Relaxed structures from a DFT study of an O vacancy in amorphous InGaZnO4 of low density (5.53 g/cm³)

They can include metastable forms and reference structures, such as a clean host or a free molecule. Learned potentials proposed many of the starting structures, and made any amorphous part.

A periodic cell (Ga24In24O95Zn24, charge +2), relaxed in HSE06:
167
Lattice="13.157 0 0 0 13.157 0 0 0 13.157" pbc="T T T"
O 0.394 1.948 0.001
O 10.558 9.842 0.152
O 7.908 12.287 0.249
In 4.875 8.35 0.262
Zn 3.562 12.839 0.338
O 2.613 4.766 0.351
Zn 0.461 13.097 0.396
O 8.739 5.176 0.549
In 8.067 3.235 0.682
In 2.249 10.139 0.724
Ga 9.482 0.021 0.754
O 3.26 1.524 0.796
O 6.61 1.828 0.759
Zn 4.912 2.546 0.868
O 10.893 6.909 0.863
Zn 9.539 8.37 0.914
In 6.245 11.337 1.045
In 6.975 6.335 1.134
Ga 12.122 10.186 1.084
O 0.81 6.355 1.532
O 3.262 8.458 1.478
O 4.166 11.459 1.549
O 12.504 11.931 1.486
In 10.74 4.841 1.677
Ga 0.133 2.439 1.839
O 11.596 2.93 1.999
Ga 2.114 5.213 2.097
O 6.004 7.84 2.153
Zn 12.439 7.227 2.334
O 0.946 0.874 2.39
O 6.554 4.735 2.387
O 9.76 0.353 2.465
O 11.965 9.1 2.579
O 1.5 10.572 2.615
Zn 2.672 1.804 2.689
O 1.515 3.515 2.655
O 9.113 3.713 2.724
O 9.079 8.657 2.795
O 6.79 10.671 2.901
O 4.604 2.655 3.044
Zn 10.22 2.117 3.101
O 3.642 5.652 3.062
O 11.703 5.66 3.341
In 4.003 7.866 3.295
In 0.356 12.218 3.33
Ga 5 4.456 3.361
Zn 3.764 11.738 3.436
In 7.251 8.633 3.761
Ga 10.543 9.277 3.766
In 7.968 4.809 4.127
O 2.065 7.87 4.199
Ga 1.849 9.72 4.215
Zn 9.908 12.729 4.247
O 5.201 12.869 4.247
O 3.706 9.969 4.294
Ga 6.829 11.786 4.315
O 2.228 12.495 4.419
Ga 4.846 1.518 4.574
O 10.086 10.841 4.599
Zn 1.608 3.386 4.785
Ga 12.396 4.882 4.843
O 8.273 6.745 4.814
O 5.46 7.967 4.81
O 12.172 12.928 4.757
O 10.368 1.545 4.955
O 2.947 1.927 4.97
O 12.846 3.02 4.954
O 5.825 4.747 4.987
O 7.985 12.97 4.959
O 1.089 5.223 5.136
O 11.149 8.305 5.204
O 0.532 10.381 5.25
O 6.884 10.156 5.452
Ga 12.184 1.458 5.694
Ga 1.883 6.804 5.686
Zn 4.923 9.694 5.734
Ga 2.249 0.406 5.867
Zn 5.328 6.442 5.909
O 5.898 1.94 5.953
O 8.298 3.857 5.969
In 9.885 6.977 6.196
Zn 12.645 9.042 6.208
O 11.485 5.551 6.288
Zn 12.948 11.884 6.257
Zn 7.01 0.314 6.518
O 3.482 6.477 6.521
Zn 10.157 10.595 6.496
In 9.426 2.304 6.582
O 0.572 0.567 6.685
In 6.398 3.752 6.84
O 0.681 7.655 6.77
Ga 7.724 9.739 7.094
O 9.32 8.806 7.247
O 11.308 2.012 7.381
O 11.892 10.688 7.378
O 8.525 11.323 7.445
O 3.064 0.111 7.514
O 4.581 10.445 7.502
O 5.873 5.705 7.695
O 8.344 1.088 7.814
In 12.915 6.164 7.825
O 6.575 8.415 7.779
O 8.892 6.032 8.037
Ga 4.372 12.154 8.224
O 5.972 13.053 8.165
Ga 7.235 6.743 8.444
In 3.655 6.112 8.549
O 1.621 5.635 8.619
O 11.33 7.361 8.579
O 0.668 2.651 8.708
Ga 12.009 2.864 8.832
O 6.522 3.046 8.757
Ga 5.177 9.224 8.752
Zn 8.948 12.489 8.822
In 1.532 0.809 8.884
O 11.749 4.689 8.948
Ga 6.899 1.244 9.125
Zn 10.365 8.943 9.098
Ga 10.37 5.9 9.154
Zn 12.219 11.433 9.169
O 3.926 8.035 9.365
Zn 1.469 4.102 9.643
O 0.651 12.332 9.667
O 10.573 12.353 9.842
O 3.742 11.888 9.974
O 6.068 9.994 10.104
O 4.154 4.987 10.234
O 7.18 7.014 10.247
O 8.167 0.462 10.385
O 9.099 9.663 10.412
O 11.808 9.868 10.413
O 11.451 2.344 10.528
O 1.442 9.425 10.473
O 2.617 1.538 10.624
In 5.653 3.574 10.598
O 5.778 1.466 10.684
Zn 4.16 0.452 10.844
Zn 1.892 11.381 10.774
Ga 2.875 8.379 10.854
O 10.037 6.083 10.956
In 10.147 0.905 11.09
In 7.421 8.897 11.263
Ga 13.073 8.978 11.393
Zn 4.95 10.878 11.39
O 1.031 4.079 11.464
In 10.322 10.894 11.536
O 12.761 7.162 11.605
O 7.324 3.953 11.749
In 8.129 5.798 11.658
O 2.67 6.805 11.762
Zn 12.449 3.159 11.966
O 3.62 9.543 12.111
In 7.03 0.648 12.223
Ga 3.927 5.401 12.172
Ga 11.258 6.35 12.302
In 2.351 2.686 12.387
O 4.423 3.521 12.358
O 5.208 12.573 12.386
In 0.95 5.887 12.634
O 10.661 12.668 12.573
O 1.93 11.999 12.739
O 6.25 9.781 12.826
O 9.117 1.641 12.891
O 11.934 4.748 12.944
O 5.36 6.391 12.867
O 8.062 7.613 12.884
O 0.318 9.546 13.12

A periodic cell (Ga24In24O95Zn24, charge +2), relaxed in r2SCAN:
167
Lattice="13.157 0 0 0 13.157 0 0 0 13.157" pbc="T T T"
O 0.176 9.392 0.059
O 7.833 12.299 0.21
Zn 3.538 12.836 0.313
In 4.804 8.387 0.381
Zn 0.465 13.112 0.371
O 6.394 1.737 0.732
O 2.523 4.748 0.716
O 8.821 4.986 0.717
Ga 9.435 13.095 0.71
O 10.986 6.917 0.787
Zn 9.572 8.328 0.759
In 2.183 10.152 0.75
O 3.156 1.484 0.853
Ga 11.916 10.352 0.902
Zn 4.774 2.595 0.965
In 7.905 3.092 0.967
In 6.206 11.367 1.06
In 7.06 6.448 1.248
O 12.399 12.008 1.387
O 3.149 8.489 1.545
O 4.095 11.411 1.52
In 10.796 4.91 1.657
O 0.6 6.259 1.666
Zn 12.702 7.76 1.726
Ga -0.001 2.404 1.803
O 11.482 2.968 2.099
O 5.978 7.961 2.223
O 10.028 0.146 2.381
O 0.789 0.829 2.417
O 6.609 4.852 2.428
O 11.796 9.262 2.432
Ga 1.959 5.288 2.557
O 8.984 8.426 2.605
O 1.33 10.604 2.591
Zn 2.522 1.823 2.732
O 1.305 3.428 2.683
O 3.761 5.929 2.899
Zn 10.091 1.954 3.027
O 4.476 2.926 2.987
O 8.401 2.897 3.021
O 6.864 10.818 2.972
In 0.145 12.211 3.33
Ga 4.998 4.684 3.384
In 4.038 8.041 3.393
Zn 3.716 11.889 3.376
Ga 10.403 9.037 3.628
O 10.298 4.962 3.697
In 7.271 8.776 3.734
O 5.145 0.041 3.79
Zn 9.931 12.343 4.024
In 8.115 4.811 4.059
O 2.051 8.046 4.192
Ga 1.86 9.905 4.218
Ga 6.697 12.19 4.207
O 3.707 10.132 4.269
O 2.092 12.347 4.437
Ga 4.796 1.74 4.453
O 1.668 5.242 4.482
O 9.761 10.507 4.543
O 8.217 13.125 4.649
Zn 1.319 3.397 4.764
O 11.817 12.811 4.83
O 2.865 1.853 4.873
O 8.07 6.846 4.886
O 5.588 8.345 4.93
O 10.394 2.163 5.034
O 5.745 4.92 5.032
O 11.037 8.05 5.017
Ga 11.131 3.962 5.071
O 0.34 10.277 5.179
O 12.749 2.969 5.423
Ga 2.013 6.735 5.503
In 8.28 1.822 5.55
Zn 12.73 8.594 5.638
O 6.044 2.098 5.693
O 6.357 11.243 5.721
Ga 2.202 0.346 5.835
Zn 4.904 10.011 5.791
Ga 11.993 1.288 5.91
O 8.284 3.872 5.928
Zn 5.553 6.679 5.866
In 9.727 6.863 6.194
O 11.222 5.348 6.261
Zn 12.867 11.709 6.306
O 3.612 6.74 6.398
Zn 10.066 10.387 6.418
O 0.571 7.271 6.488
O 0.499 0.357 6.62
In 6.386 3.885 6.829
Zn 7.179 12.271 7.075
O 3.033 0.037 7.488
O 8.143 0.875 7.496
O 9.661 8.706 7.462
O 11.78 10.591 7.479
O 11.217 1.295 7.648
In 12.896 5.708 7.584
O 4.386 10.298 7.641
O 5.897 5.831 7.679
O 8.743 11.248 7.684
O 8.908 6.03 8.101
O 6.865 8.491 8.071
Zn 9.675 13.137 8.25
O 1.627 5.313 8.268
In 3.622 5.997 8.327
Ga 4.269 12.038 8.289
O 5.885 12.876 8.411
Ga 8.357 9.614 8.461
Ga 7.26 6.689 8.576
Zn 11.369 8.892 8.573
O 0.647 2.543 8.721
O 6.54 3.038 8.697
O 11.664 7.043 8.673
Ga 11.956 2.566 8.801
O 11.618 4.374 8.792
Ga 5.181 9.089 8.768
In 1.527 0.722 8.899
Ga 6.885 1.22 9.014
Ga 10.433 5.751 9.121
Zn 12.193 11.54 9.173
O 3.973 7.825 9.41
Zn 1.835 3.911 9.573
O 3.828 4.4 9.622
O 0.68 12.216 9.676
O 10.553 12.388 9.778
O 3.638 11.822 10.039
O 5.971 9.869 10.195
O 8.146 0.695 10.349
O 8.815 9.583 10.271
O 7.113 6.793 10.391
O 11.809 9.789 10.353
In 5.501 3.57 10.526
O 1.458 9.266 10.541
O 5.673 1.478 10.622
O 11.482 2.214 10.565
O 2.549 1.441 10.678
Zn 4.134 0.402 10.821
Zn 1.879 11.236 10.795
O 10.055 5.893 10.944
Ga 2.921 8.207 10.902
In 10.052 0.921 11.142
In 10.152 10.85 11.269
O 1.095 4.045 11.411
In 7.266 8.698 11.361
Ga 13.045 8.888 11.408
Zn 4.892 10.847 11.41
O 12.839 7.067 11.639
In 8.172 5.551 11.743
Zn 12.503 3.146 11.843
O 7.12 3.855 11.857
O 2.744 6.633 11.872
O 3.595 9.471 12.123
In 6.968 0.722 12.155
Ga 11.308 6.252 12.218
In 2.304 2.629 12.401
O 4.291 3.62 12.383
O 5.17 12.53 12.377
O 10.536 12.533 12.478
In 0.961 5.728 12.748
O 1.872 11.946 12.74
Ga 3.887 5.404 12.775
O 12.01 4.685 12.946
O 8.131 7.453 12.879
O 6.272 9.717 12.928
O 9.066 1.614 13.005
O 5.381 6.424 13.04
O 0.318 1.922 13.149
O 10.447 9.812 13.078

A periodic cell (Ga24In24O95Zn24, charge +2), relaxed in HSE06:
167
Lattice="13.157 0 0 0 13.157 0 0 0 13.157" pbc="T T T"
O 0.182 9.406 0.061
O 7.794 12.32 0.248
Zn 3.556 12.832 0.32
In 4.794 8.393 0.377
Zn 0.477 13.105 0.38
O 6.413 1.785 0.663
O 2.517 4.744 0.704
O 8.794 5.006 0.686
Ga 9.417 13.091 0.706
O 3.173 1.492 0.834
In 7.956 3.084 0.845
O 10.966 6.883 0.789
Zn 9.565 8.314 0.779
In 2.173 10.156 0.76
Ga 11.924 10.339 0.922
Zn 4.786 2.604 0.956
In 6.218 11.332 1.099
In 7.011 6.426 1.234
O 12.411 11.995 1.399
O 3.159 8.52 1.547
O 4.127 11.42 1.526
In 10.775 4.865 1.627
O 0.611 6.252 1.65
Zn 12.666 7.717 1.73
Ga 0.026 2.406 1.793
O 11.507 2.955 2.072
O 5.968 7.972 2.201
O 10.016 0.148 2.367
O 0.816 0.831 2.4
O 11.795 9.238 2.439
Ga 1.966 5.292 2.547
O 6.614 4.96 2.568
O 8.989 8.478 2.626
O 1.342 10.617 2.601
Zn 2.547 1.843 2.716
O 1.319 3.43 2.683
O 8.486 2.987 2.866
O 3.761 5.937 2.875
Zn 10.103 1.956 3.015
O 4.5 2.932 2.981
O 6.874 10.804 3.005
In 0.176 12.232 3.324
Ga 4.977 4.694 3.432
In 4.033 8.041 3.381
Zn 3.742 11.881 3.391
Ga 10.408 9.064 3.648
O 10.373 4.969 3.675
In 7.258 8.726 3.717
O 5.164 0.048 3.777
In 8.219 4.811 4.002
Zn 9.941 12.366 4.021
O 2.066 8.05 4.2
Ga 1.873 9.908 4.222
Ga 6.711 12.201 4.218
O 3.716 10.122 4.273
Ga 4.812 1.742 4.449
O 2.103 12.35 4.442
O 1.698 5.246 4.478
O 8.222 0.001 4.64
O 9.823 10.543 4.565
Zn 1.342 3.404 4.763
O 11.851 12.835 4.809
O 2.883 1.849 4.871
O 8.114 6.815 4.857
O 5.59 8.313 4.916
O 10.384 2.185 5.032
O 11.02 8.076 5.045
Ga 11.164 3.966 5.064
O 5.481 4.88 5.155
O 0.37 10.266 5.198
O 12.76 2.965 5.405
Ga 2.005 6.739 5.507
In 8.285 1.814 5.61
Zn 12.734 8.594 5.636
O 6.056 2.075 5.694
O 6.333 11.283 5.733
Ga 2.211 0.351 5.834
Zn 4.925 9.997 5.786
Ga 12.008 1.292 5.905
O 8.212 3.87 5.857
Zn 5.461 6.67 5.9
In 9.728 6.863 6.197
O 11.209 5.341 6.267
Zn 12.878 11.707 6.293
Zn 10.075 10.372 6.439
O 3.557 6.815 6.469
O 0.54 7.236 6.465
O 0.51 0.361 6.613
In 6.34 3.884 6.809
Zn 7.169 12.26 7.109
O 3.027 0.032 7.491
O 8.15 0.866 7.518
O 9.663 8.701 7.489
O 11.796 10.595 7.487
O 11.218 1.292 7.633
In 12.882 5.707 7.598
O 4.401 10.29 7.642
O 5.891 5.837 7.701
O 8.738 11.236 7.692
O 8.907 6.036 8.099
O 6.868 8.502 8.085
O 1.606 5.31 8.28
Ga 4.265 12.029 8.281
Zn 9.685 13.112 8.25
In 3.591 6.004 8.353
O 5.87 12.883 8.424
Ga 8.361 9.611 8.48
Ga 7.257 6.696 8.572
Zn 11.375 8.882 8.587
O 0.633 2.519 8.733
O 6.526 3.035 8.671
O 11.662 7.029 8.687
Ga 11.944 2.553 8.805
O 11.6 4.359 8.781
Ga 5.177 9.084 8.78
In 1.531 0.716 8.899
Ga 6.88 1.226 9.018
Ga 10.425 5.739 9.118
Zn 12.2 11.528 9.187
O 3.965 7.827 9.423
Zn 1.828 3.897 9.569
O 3.831 4.399 9.609
O 0.679 12.229 9.686
O 10.552 12.369 9.789
O 3.635 11.815 10.026
O 5.961 9.859 10.207
O 8.801 9.605 10.293
O 8.133 0.688 10.359
O 7.133 6.832 10.387
O 11.812 9.775 10.368
In 5.503 3.573 10.506
O 5.677 1.494 10.612
O 11.46 2.198 10.564
O 1.452 9.262 10.552
O 2.557 1.442 10.664
Zn 4.144 0.401 10.791
Zn 1.88 11.239 10.793
O 10.056 5.896 10.942
Ga 2.913 8.205 10.909
In 10.043 0.893 11.133
In 10.168 10.826 11.282
O 1.098 4.03 11.417
In 7.261 8.717 11.372
Ga 13.05 8.882 11.426
Zn 4.88 10.845 11.415
In 8.171 5.595 11.729
O 12.836 7.067 11.672
Zn 12.507 3.118 11.841
O 7.125 3.905 11.811
O 2.727 6.628 11.865
In 6.94 0.684 12.138
O 3.589 9.46 12.126
Ga 11.306 6.239 12.218
O 5.155 12.541 12.347
In 2.318 2.62 12.383
O 4.289 3.632 12.363
O 10.497 12.508 12.474
In 0.957 5.709 12.744
Ga 3.868 5.402 12.759
O 1.886 11.936 12.754
O 11.997 4.67 12.932
O 8.097 7.465 12.898
O 6.258 9.724 12.933
O 9.092 1.597 12.974
O 5.35 6.429 13.047
O 0.341 1.916 13.144
O 10.461 9.794 13.09

A periodic cell (Ga24In24O95Zn24), relaxed in r2SCAN:
167
Lattice="13.157 0 0 0 13.157 0 0 0 13.157" pbc="T T T"
O 10.54 9.786 0.082
O 7.958 12.24 0.124
O 8.581 4.733 0.247
Zn 3.59 12.944 0.278
In 4.883 8.417 0.397
Zn 0.423 13.098 0.378
O 2.555 4.753 0.534
O 3.366 1.667 0.658
O 6.437 1.698 0.674
Zn 4.956 2.885 0.71
Ga 9.499 13.11 0.724
In 2.261 10.218 0.759
O 10.752 6.839 0.866
Zn 9.454 8.365 0.976
In 6.231 11.448 1.038
In 7.969 2.942 1.115
In 6.993 6.157 1.062
Ga 12.068 10.207 1.076
O 3.191 8.506 1.522
O 4.055 11.502 1.489
O 12.435 11.963 1.501
O 0.7 6.38 1.551
O 5.978 4.349 1.709
In 10.474 4.833 1.653
Ga 0.079 2.483 1.768
O 11.54 2.976 1.978
O 5.871 7.718 2.187
O 0.962 0.919 2.317
Ga 1.975 5.285 2.265
Zn 12.278 7.181 2.3
O 9.879 0.341 2.407
Zn 2.661 1.939 2.478
O 11.919 9.092 2.574
O 1.433 10.657 2.631
O 1.376 3.534 2.705
O 8.242 6.316 2.688
O 9.003 3.552 2.826
O 9.069 8.997 2.786
O 6.654 10.893 2.924
O 3.548 5.772 3.125
Zn 10.35 2.081 3.157
O 4.28 2.788 3.196
Ga 4.92 4.537 3.236
O 11.532 5.61 3.321
In 4.027 7.991 3.365
Zn 3.685 11.829 3.392
In 0.307 12.316 3.351
In 7.421 8.143 3.662
Ga 10.545 9.363 3.807
O 4.997 0.032 3.98
O 2.014 7.941 4.152
Ga 1.816 9.789 4.211
Ga 6.58 12.16 4.209
Zn 9.935 12.693 4.168
In 8.138 5.035 4.262
O 3.66 10.059 4.311
O 2.159 12.555 4.446
O 8.024 0.022 4.624
Ga 4.645 1.694 4.675
O 5.936 4.987 4.721
O 10.167 10.899 4.732
Zn 1.504 3.28 4.848
Ga 12.306 4.829 4.789
O 12.104 12.964 4.82
O 1.034 5.202 4.939
O 5.609 8.241 4.854
O 10.233 1.578 4.999
O 12.729 2.983 5.153
O 8.182 6.912 5.334
O 11.065 8.38 5.282
O 0.466 10.39 5.258
O 2.875 2.009 5.37
Ga 1.853 6.769 5.554
In 8.252 1.769 5.671
O 6.019 2.169 5.739
Zn 4.975 9.934 5.745
Zn 5.438 6.614 5.801
O 6.337 11.233 5.764
Ga 11.925 1.431 5.87
O 8.3 3.828 5.91
Ga 2.195 0.367 5.965
Zn 12.709 8.945 6.122
O 11.485 5.582 6.234
O 3.518 6.487 6.295
Zn 12.873 11.845 6.308
In 9.937 7.037 6.434
Zn 10.082 10.45 6.557
O 0.664 7.543 6.714
O 0.534 0.434 6.81
In 6.393 3.936 6.783
Zn 7.171 12.265 7.074
O 8.158 0.842 7.548
O 11.915 10.565 7.506
O 11.215 1.416 7.647
O 5.912 5.861 7.593
O 4.409 10.264 7.633
O 3.059 13.137 7.572
O 9.635 8.835 7.677
In 12.946 5.922 7.754
O 8.735 11.321 7.787
O 6.888 8.563 8.002
O 8.929 5.995 8.103
Zn 9.7 0.002 8.329
In 3.6 6.06 8.322
Ga 4.292 11.987 8.314
Ga 7.303 6.774 8.467
O 5.9 12.858 8.468
O 6.609 3.007 8.595
O 1.595 5.57 8.569
Ga 8.281 9.736 8.622
O 0.671 2.629 8.7
O 11.512 7.123 8.685
Ga 11.981 2.66 8.792
O 11.642 4.466 8.806
Ga 5.246 9.113 8.785
In 1.501 0.759 8.884
Zn 11.206 8.971 8.851
Ga 6.907 1.211 9.017
Ga 10.393 5.747 9.215
Zn 12.257 11.537 9.215
O 3.865 4.323 9.382
O 4.012 7.861 9.394
Zn 1.875 3.934 9.544
O 0.681 12.3 9.796
O 10.608 12.389 9.827
O 3.705 11.806 10.088
O 6.126 9.909 10.154
O 8.223 0.722 10.324
In 5.601 3.691 10.349
O 7.16 6.916 10.284
O 8.886 9.664 10.391
O 1.446 9.312 10.507
O 11.829 9.874 10.451
O 2.626 1.481 10.588
O 5.759 1.571 10.633
O 11.496 2.28 10.551
Zn 4.218 0.444 10.761
Zn 1.916 11.292 10.847
Ga 2.913 8.27 10.861
O 9.899 5.857 10.976
In 10.138 0.925 11.146
O 1.071 4.088 11.366
In 7.892 5.188 11.367
In 7.355 8.675 11.443
Zn 4.984 10.829 11.408
Ga 13.074 8.945 11.472
In 10.217 10.875 11.468
O 2.627 6.655 11.715
O 12.64 7.162 11.676
Zn 12.48 3.209 11.869
In 7.046 0.656 12.114
O 4.341 3.746 12.128
O 3.632 9.477 12.094
In 2.329 2.681 12.282
Ga 11.106 6.294 12.289
O 5.244 12.559 12.352
Ga 3.847 5.491 12.548
O 10.693 12.614 12.544
In 0.839 5.808 12.65
O 5.333 6.504 12.811
O 1.922 12.052 12.753
O 11.951 4.748 12.918
O 6.252 9.811 12.89
O 9.075 1.608 12.96
O 8.093 7.523 12.988
O 0.366 1.962 13.112
O 0.312 9.602 13.151

A periodic cell (Ga24In24O95Zn24), relaxed in HSE06:
167
Lattice="13.157 0 0 0 13.157 0 0 0 13.157" pbc="T T T"
O 0.312 9.611 0.007
O 10.547 9.797 0.095
O 7.909 12.287 0.136
O 8.515 4.771 0.183
Zn 3.583 12.958 0.278
In 4.869 8.432 0.404
Zn 0.437 13.1 0.378
O 2.561 4.765 0.523
O 3.378 1.694 0.639
O 6.453 1.761 0.618
Zn 4.962 2.928 0.665
Ga 9.467 13.122 0.712
In 2.252 10.234 0.78
O 10.729 6.804 0.874
In 6.979 6.174 1.028
Zn 9.459 8.377 0.995
In 6.208 11.458 1.034
In 7.988 2.979 1.051
Ga 12.071 10.218 1.088
O 0.696 6.364 1.537
O 3.193 8.541 1.537
O 4.041 11.527 1.494
O 12.456 11.969 1.506
O 5.946 4.381 1.689
In 10.543 4.809 1.664
Ga 0.108 2.477 1.772
O 11.576 2.966 2.006
Ga 1.986 5.287 2.248
O 5.851 7.729 2.185
O 0.998 0.923 2.314
Zn 12.28 7.181 2.29
O 9.893 0.323 2.386
Zn 2.691 1.97 2.459
O 11.893 9.088 2.571
O 1.42 10.659 2.65
O 1.388 3.542 2.705
O 8.182 6.298 2.681
O 9.029 3.576 2.755
O 9.051 8.978 2.82
O 6.64 10.957 2.913
Zn 10.328 2.064 3.129
O 3.539 5.785 3.125
O 4.277 2.815 3.231
Ga 4.918 4.556 3.226
O 11.553 5.608 3.334
In 0.328 12.341 3.348
In 4.03 8.004 3.364
Zn 3.696 11.841 3.405
In 7.41 8.093 3.655
Ga 10.531 9.371 3.813
O 4.98 0.068 3.99
Zn 9.898 12.686 4.147
In 8.125 5.018 4.235
O 2.041 7.953 4.182
Ga 1.837 9.804 4.225
Ga 6.56 12.204 4.205
O 3.677 10.065 4.308
O 2.157 12.543 4.465
O 8.007 0.063 4.585
Ga 4.64 1.722 4.699
O 5.941 4.987 4.709
O 10.184 10.912 4.734
Ga 12.314 4.838 4.81
O 12.144 12.977 4.823
Zn 1.502 3.283 4.868
O 5.614 8.224 4.852
O 10.224 1.566 4.982
O 1.035 5.201 4.971
O 12.722 2.994 5.174
O 8.205 6.883 5.308
O 11.048 8.41 5.305
O 0.501 10.371 5.295
O 2.869 2.005 5.388
Ga 1.864 6.765 5.565
In 8.254 1.757 5.686
Zn 5.002 9.933 5.737
O 6.021 2.185 5.752
Zn 5.427 6.595 5.804
O 6.32 11.274 5.754
Ga 11.91 1.432 5.852
O 8.301 3.812 5.868
Ga 2.205 0.36 5.978
Zn 12.726 8.926 6.108
O 11.492 5.617 6.24
O 3.52 6.475 6.318
Zn 12.901 11.838 6.306
In 9.927 7.032 6.417
Zn 10.114 10.421 6.556
O 0.669 7.528 6.723
O 0.56 0.411 6.837
In 6.42 3.938 6.781
Zn 7.174 12.232 7.101
O 8.164 0.819 7.546
O 11.926 10.567 7.525
O 11.219 1.407 7.63
O 5.947 5.851 7.589
O 4.439 10.25 7.635
O 3.076 13.13 7.582
O 9.668 8.805 7.696
In 12.944 5.925 7.765
O 8.748 11.288 7.774
O 6.91 8.559 8.037
O 8.952 6.009 8.104
In 3.577 6.055 8.331
Ga 4.3 11.97 8.313
Zn 9.717 13.142 8.312
Ga 7.318 6.766 8.482
O 5.907 12.842 8.482
O 6.619 2.993 8.576
O 1.587 5.545 8.555
Ga 8.323 9.711 8.629
O 0.659 2.595 8.726
Ga 11.974 2.644 8.791
O 11.631 4.446 8.772
O 11.566 7.105 8.77
Zn 11.271 8.959 8.833
Ga 5.25 9.094 8.795
In 1.508 0.74 8.884
Ga 6.911 1.204 9.01
Ga 10.409 5.738 9.217
Zn 12.254 11.537 9.24
O 3.867 4.312 9.348
O 3.996 7.852 9.387
Zn 1.866 3.916 9.533
O 0.682 12.3 9.806
O 10.598 12.387 9.832
O 3.7 11.796 10.079
O 6.085 9.867 10.191
O 8.211 0.74 10.337
In 5.591 3.681 10.314
O 7.192 6.911 10.299
O 8.853 9.691 10.414
O 11.472 2.274 10.549
O 1.429 9.296 10.518
O 11.825 9.864 10.47
O 2.622 1.477 10.586
O 5.75 1.575 10.609
Zn 4.215 0.439 10.735
Zn 1.913 11.281 10.847
Ga 2.904 8.268 10.862
O 9.899 5.809 10.974
In 10.123 0.915 11.142
In 7.881 5.138 11.31
O 1.068 4.082 11.372
Zn 4.96 10.826 11.422
In 7.338 8.677 11.455
Ga 13.066 8.935 11.496
In 10.219 10.857 11.471
O 2.608 6.65 11.7
O 12.624 7.158 11.726
Zn 12.48 3.187 11.869
In 7.019 0.665 12.099
O 4.325 3.77 12.089
O 3.608 9.466 12.101
In 2.334 2.682 12.264
Ga 11.087 6.267 12.296
O 5.225 12.576 12.341
Ga 3.84 5.506 12.529
O 10.641 12.598 12.531
In 0.835 5.798 12.644
O 5.308 6.533 12.805
O 1.925 12.046 12.758
O 11.937 4.726 12.925
O 6.22 9.828 12.9
O 9.098 1.625 12.957
O 8.066 7.593 13.028
O 0.381 1.963 13.117
